Relaxed structures: Fm-3m TiC(100) on I4/mmm TiGa3(001)

8 cells of TiC(100) on 5 of TiGa3(001), with [010] along [120]; the film is strained by −3.1% and −3.1% in the plane and +1.6% along its normal. The learned potential PET-MAD placed the film on the substrate, for up to three pairs of terminations. DFT then relaxed up to 6 Å on each side of the interface, with the rest of the substrate held and the rest of the film rigid, and the same atoms of each slab alone.

The interface (48 C, 45 Ga and 63 Ti atoms), relaxed in r2SCAN+rVV10:
156
Lattice="3.7507 7.5015 0 -7.5015 3.7507 0 0 0 38.4" pbc="T T F"
Ga -3.749 1.879 7.175
Ga 0.002 1.879 7.175
Ga -5.626 3.754 7.17
Ga -1.876 3.753 7.17
Ga 1.875 3.753 7.17
Ga -3.749 5.629 7.175
Ga 0.002 5.629 7.175
Ga -1.876 7.504 7.17
Ga 1.875 7.504 7.17
Ga -3.749 9.38 7.175
Ga -1.871 1.872 9.302
Ga -5.622 5.623 9.302
Ga -1.871 5.623 9.302
Ga 1.88 5.623 9.302
Ga -1.871 9.373 9.302
Ti -3.75 3.745 9.415
Ti 0.001 3.745 9.415
Ti -3.75 7.496 9.415
Ti 0.001 7.496 9.415
Ti -3.75 11.247 9.415
Ga -3.748 1.877 11.513
Ga 0.003 1.877 11.513
Ga -5.626 3.752 11.514
Ga -1.875 3.752 11.514
Ga 1.876 3.752 11.514
Ga -3.748 5.627 11.513
Ga 0.003 5.627 11.513
Ga -1.875 7.503 11.514
Ga 1.876 7.503 11.514
Ga -3.748 9.378 11.513
Ga -3.749 3.751 13.643
Ga 0.004 3.764 13.64
Ga -3.763 7.506 13.641
Ga 0.014 7.499 13.641
Ga -3.753 11.239 13.641
Ti -1.864 1.877 13.707
Ti -5.634 5.626 13.707
Ti -1.875 5.636 13.707
Ti 1.876 5.627 13.704
Ti -1.873 9.368 13.708
Ga -3.709 1.871 15.822
Ga 0 1.877 15.819
Ga -5.629 3.711 15.82
Ga -1.867 3.791 15.82
Ga -3.788 5.633 15.818
Ga -1.874 7.505 15.82
Ga 1.851 3.786 15.858
Ga 0.034 5.654 15.858
Ga 1.903 7.47 15.859
Ga -3.781 9.353 15.859
Ga -1.764 1.819 17.888
Ga -5.731 5.683 17.873
Ga -1.818 5.736 17.877
Ga -1.933 9.268 17.888
Ti -7.322 3.685 18.061
Ti -3.747 3.752 18.051
Ti -0.173 3.82 18.062
Ti -3.817 7.327 18.062
Ti 0.068 7.68 18.06
Ga 1.878 5.63 18.431
C 0.004 1.884 19.723
C -1.87 7.51 19.723
C -3.745 3.759 20.153
C -0.891 4.631 20.22
C -4.617 6.613 20.221
C 0.878 8.407 20.219
C -2.848 10.388 20.218
Ti -1.875 2.802 20.371
Ti 1.016 3.756 20.445
Ti -5.615 4.718 20.367
Ti -2.787 5.629 20.368
Ti 0.003 6.499 20.445
Ti 2.745 7.512 20.444
Ti -3.742 8.52 20.444
Ti -0.952 9.391 20.37
C 1.881 5.634 20.489
C -1.869 2.812 22.474
C 0.953 3.737 22.517
Ti -3.746 3.76 22.53
C -5.621 4.707 22.472
Ti -0.935 4.675 22.542
C -2.797 5.635 22.473
Ti -4.661 6.57 22.541
C -0.017 6.562 22.517
C 2.808 7.532 22.516
C -3.723 8.458 22.516
Ti 0.922 8.45 22.542
C -0.942 9.385 22.473
Ti -2.805 10.345 22.541
Ti 0.006 1.884 22.637
Ti 1.881 5.635 22.588
Ti -1.87 7.51 22.637
C 0.006 1.884 24.692
Ti -1.88 2.824 24.724
C -3.745 3.76 24.682
Ti 0.947 3.76 24.729
Ti -5.611 4.695 24.723
C -0.936 4.692 24.701
Ti -2.809 5.625 24.723
C 1.881 5.635 24.717
C -4.678 6.569 24.701
Ti 0.007 6.569 24.729
C -1.87 7.51 24.692
Ti 2.815 7.509 24.729
Ti -3.746 8.452 24.729
C 0.938 8.451 24.701
Ti -0.93 9.395 24.724
C -2.804 10.328 24.701
Ti 0.005 1.885 26.891
C -1.869 2.821 26.905
Ti -3.746 3.76 26.891
C 0.944 3.758 26.905
C -5.619 4.696 26.905
Ti -0.933 4.698 26.891
C -2.806 5.634 26.905
Ti 1.88 5.635 26.891
Ti -4.684 6.573 26.891
C 0.007 6.572 26.905
Ti -1.871 7.511 26.891
C 2.82 7.509 26.905
C -3.744 8.447 26.905
Ti 0.942 8.448 26.891
C -0.931 9.384 26.905
Ti -2.808 10.324 26.891
C 0.005 1.883 29.087
Ti -1.869 2.823 29.063
C -3.745 3.759 29.087
Ti 0.944 3.76 29.063
Ti -5.62 4.698 29.063
C -0.932 4.696 29.087
Ti -2.807 5.636 29.063
C 1.881 5.634 29.087
C -4.683 6.572 29.087
Ti 0.006 6.574 29.063
C -1.87 7.509 29.087
Ti 2.819 7.511 29.063
Ti -3.745 8.449 29.063
C 0.943 8.447 29.087
Ti -0.932 9.386 29.063
C -2.808 10.322 29.087
Ti 0.006 1.884 31.188
Ti -3.745 3.759 31.188
Ti -0.932 4.697 31.188
Ti 1.881 5.635 31.188
Ti -4.683 6.572 31.188
Ti -1.87 7.51 31.188
Ti 0.943 8.448 31.188
Ti -2.808 10.323 31.188
C -1.869 2.822 31.303
C 0.944 3.76 31.303
C -5.62 4.698 31.303
C -2.807 5.635 31.303
C 0.006 6.573 31.303
C 2.819 7.511 31.303
C -3.744 8.448 31.303
C -0.932 9.386 31.303

The strained slab of Fm-3m TiC(100) alone (48 C and 48 Ti atoms), relaxed in r2SCAN+rVV10:
96
Lattice="3.7507 7.5015 0 -7.5015 3.7507 0 0 0 25.6" pbc="T T F"
C 0.007 1.884 7.297
C -3.744 3.759 7.297
C -0.931 4.697 7.296
C 1.882 5.634 7.297
C -4.682 6.572 7.296
C -1.869 7.51 7.297
C 0.944 8.447 7.296
C -2.806 10.323 7.296
Ti -1.869 2.821 7.402
Ti 0.944 3.759 7.402
Ti -5.619 4.697 7.402
Ti -2.806 5.634 7.402
Ti 0.007 6.572 7.402
Ti 2.82 7.51 7.402
Ti -3.744 8.447 7.402
Ti -0.931 9.385 7.402
Ti 0.007 1.883 9.541
C -1.869 2.821 9.509
Ti -3.744 3.759 9.541
C 0.944 3.759 9.509
C -5.619 4.697 9.509
Ti -0.931 4.697 9.541
C -2.806 5.634 9.509
Ti 1.882 5.634 9.541
Ti -4.682 6.572 9.541
C 0.007 6.572 9.509
Ti -1.869 7.51 9.541
C 2.82 7.51 9.509
C -3.744 8.447 9.509
Ti 0.944 8.447 9.541
C -0.931 9.385 9.509
Ti -2.806 10.323 9.541
C 0.007 1.883 11.697
Ti -1.869 2.821 11.714
C -3.744 3.759 11.697
Ti 0.944 3.759 11.714
Ti -5.619 4.696 11.714
C -0.931 4.697 11.697
Ti -2.806 5.634 11.714
C 1.882 5.634 11.697
C -4.682 6.572 11.697
Ti 0.007 6.572 11.714
C -1.869 7.51 11.697
Ti 2.82 7.509 11.714
Ti -3.744 8.447 11.714
C 0.944 8.447 11.697
Ti -0.931 9.385 11.714
C -2.806 10.323 11.697
Ti 0.006 1.884 13.889
C -1.867 2.82 13.903
Ti -3.745 3.759 13.889
C 0.946 3.758 13.903
C -5.618 4.696 13.903
Ti -0.932 4.697 13.889
C -2.805 5.633 13.903
Ti 1.881 5.635 13.889
Ti -4.682 6.572 13.889
C 0.008 6.571 13.903
Ti -1.869 7.51 13.889
C 2.821 7.509 13.903
C -3.743 8.446 13.903
Ti 0.944 8.448 13.889
C -0.93 9.384 13.903
Ti -2.807 10.323 13.889
C 0.007 1.883 16.085
Ti -1.868 2.822 16.061
C -3.744 3.758 16.085
Ti 0.945 3.76 16.061
Ti -5.619 4.697 16.061
C -0.931 4.696 16.085
Ti -2.806 5.635 16.061
C 1.882 5.633 16.085
C -4.682 6.571 16.085
Ti 0.007 6.573 16.061
C -1.869 7.509 16.085
Ti 2.82 7.511 16.061
Ti -3.743 8.448 16.061
C 0.944 8.446 16.085
Ti -0.93 9.386 16.061
C -2.806 10.322 16.085
Ti 0.007 1.883 18.186
Ti -3.744 3.759 18.186
Ti -0.931 4.697 18.186
Ti 1.882 5.634 18.186
Ti -4.681 6.572 18.186
Ti -1.868 7.51 18.186
Ti 0.945 8.447 18.186
Ti -2.806 10.323 18.186
C -1.868 2.821 18.301
C 0.945 3.759 18.301
C -5.619 4.697 18.301
C -2.805 5.635 18.301
C 0.008 6.572 18.301
C 2.821 7.51 18.301
C -3.743 8.448 18.301
C -0.93 9.385 18.301

The interface (48 C, 45 Ga and 63 Ti atoms), relaxed in r2SCAN+rVV10:
156
Lattice="3.7507 7.5015 0 -7.5015 3.7507 0 0 0 38.4" pbc="T T F"
Ga -3.746 3.735 7.068
Ga 0.005 3.735 7.068
Ga -3.746 7.486 7.068
Ga 0.005 7.486 7.068
Ga -3.746 11.237 7.068
Ti -1.871 1.864 7.385
Ti -5.622 5.615 7.385
Ti -1.871 5.615 7.385
Ti 1.88 5.615 7.385
Ti -1.871 9.365 7.385
Ga 0.003 1.872 9.478
Ga -5.62 3.747 9.476
Ga -1.869 3.747 9.476
Ga -3.748 5.623 9.478
Ga 0.003 5.623 9.478
Ga -5.62 7.498 9.476
Ga -1.869 7.498 9.476
Ga 1.882 7.498 9.476
Ga -3.748 9.374 9.478
Ga 0.003 9.374 9.478
Ga -1.873 1.871 11.61
Ga -5.623 5.622 11.61
Ga -1.873 5.622 11.61
Ga 1.878 5.622 11.61
Ga -1.873 9.373 11.61
Ti -3.75 3.747 11.726
Ti 0.001 3.747 11.726
Ti -3.75 7.498 11.726
Ti 0.001 7.498 11.726
Ti -3.75 11.248 11.726
Ga -5.617 3.746 13.843
Ga -3.75 5.624 13.826
Ga -1.884 7.503 13.842
Ga 1.876 7.5 13.826
Ga -3.747 9.385 13.843
Ga -0.002 9.367 13.842
Ga 0.007 1.885 13.856
Ga -1.864 3.743 13.856
Ga 1.865 3.756 13.857
Ga -0.006 5.614 13.856
Ga -3.759 3.755 15.895
Ga -3.743 7.5 15.893
Ga 0.002 7.51 15.892
Ga 3.747 7.495 15.895
Ti -1.888 1.923 16.032
Ti -5.674 5.615 16.034
Ti -1.829 5.639 16.032
Ti 1.887 5.58 16.034
Ga -0.001 3.752 16.096
Ti -1.876 9.379 16.235
Ga -3.751 5.63 17.732
Ga 1.873 7.504 17.732
Ga -5.497 3.819 18.232
Ga -2.008 7.443 18.232
Ga 0.063 9.25 18.233
Ga -3.814 9.512 18.231
Ga -0.239 1.866 18.258
Ga -1.891 3.99 18.257
Ga 0.233 5.645 18.259
Ga -5.612 7.269 18.26
C -0.925 1.881 20.343
C -4.731 3.781 20.285
C -1.883 4.684 20.343
C 0.92 5.641 20.343
C -5.624 6.589 20.343
C -2.775 7.492 20.286
C 0.017 8.49 20.286
C -3.773 10.284 20.285
Ti -2.818 2.84 20.549
Ti -0.003 3.761 20.488
Ti -6.582 4.696 20.549
Ti -3.753 5.637 20.484
Ti -0.924 6.576 20.549
Ti 1.873 7.512 20.484
Ti -4.689 8.434 20.55
Ti -1.878 9.387 20.473
C -2.821 2.828 22.599
C -0.003 3.761 22.596
C -6.57 4.694 22.599
C -3.753 5.637 22.575
C -0.936 6.58 22.599
C 1.873 7.512 22.575
C -4.686 8.446 22.599
C -1.878 9.387 22.578
Ti -0.94 1.886 22.657
Ti -4.7 3.76 22.658
Ti -1.878 4.698 22.657
Ti 0.934 5.637 22.657
Ti -5.629 6.575 22.657
Ti -2.807 7.513 22.658
Ti -0.004 8.459 22.657
Ti -3.752 10.316 22.658
C -0.939 1.885 24.785
Ti -2.817 2.825 24.816
C -4.694 3.764 24.784
Ti -0.003 3.761 24.811
Ti -6.568 4.698 24.817
C -1.88 4.697 24.785
Ti -3.753 5.637 24.817
C 0.933 5.638 24.785
C -5.628 6.576 24.785
Ti -0.939 6.575 24.817
C -2.814 7.51 24.784
Ti 1.873 7.512 24.817
Ti -4.69 8.449 24.816
C 0 8.452 24.784
Ti -1.878 9.388 24.81
C -3.756 10.323 24.784
Ti -0.941 1.887 26.978
C -2.814 2.823 26.992
Ti -4.692 3.762 26.978
C -0.001 3.76 26.992
C -6.565 4.698 26.992
Ti -1.879 4.7 26.978
C -3.752 5.636 26.992
Ti 0.934 5.637 26.978
Ti -5.63 6.575 26.978
C -0.939 6.574 26.992
Ti -2.817 7.513 26.978
C 1.874 7.511 26.992
C -4.69 8.449 26.992
Ti -0.004 8.45 26.978
C -1.877 9.387 26.992
Ti -3.754 10.326 26.978
C -0.941 1.885 29.174
Ti -2.815 2.825 29.151
C -4.691 3.76 29.174
Ti -0.002 3.762 29.151
Ti -6.566 4.7 29.151
C -1.878 4.698 29.174
Ti -3.753 5.638 29.151
C 0.935 5.636 29.174
C -5.629 6.574 29.174
Ti -0.94 6.575 29.151
C -2.816 7.511 29.174
Ti 1.873 7.513 29.151
C -0.003 8.449 29.174
Ti -4.691 8.451 29.151
Ti -1.878 9.389 29.151
C -3.754 10.324 29.174
Ti -0.94 1.886 31.275
Ti -4.691 3.761 31.275
Ti -1.878 4.699 31.275
Ti 0.935 5.637 31.275
Ti -5.629 6.575 31.275
Ti -2.816 7.512 31.275
Ti -0.003 8.45 31.275
Ti -3.753 10.325 31.275
C -2.815 2.824 31.39
C -0.002 3.762 31.39
C -6.566 4.699 31.39
C -3.753 5.637 31.39
C -0.94 6.575 31.39
C 1.873 7.513 31.39
C -4.69 8.45 31.39
C -1.877 9.388 31.39
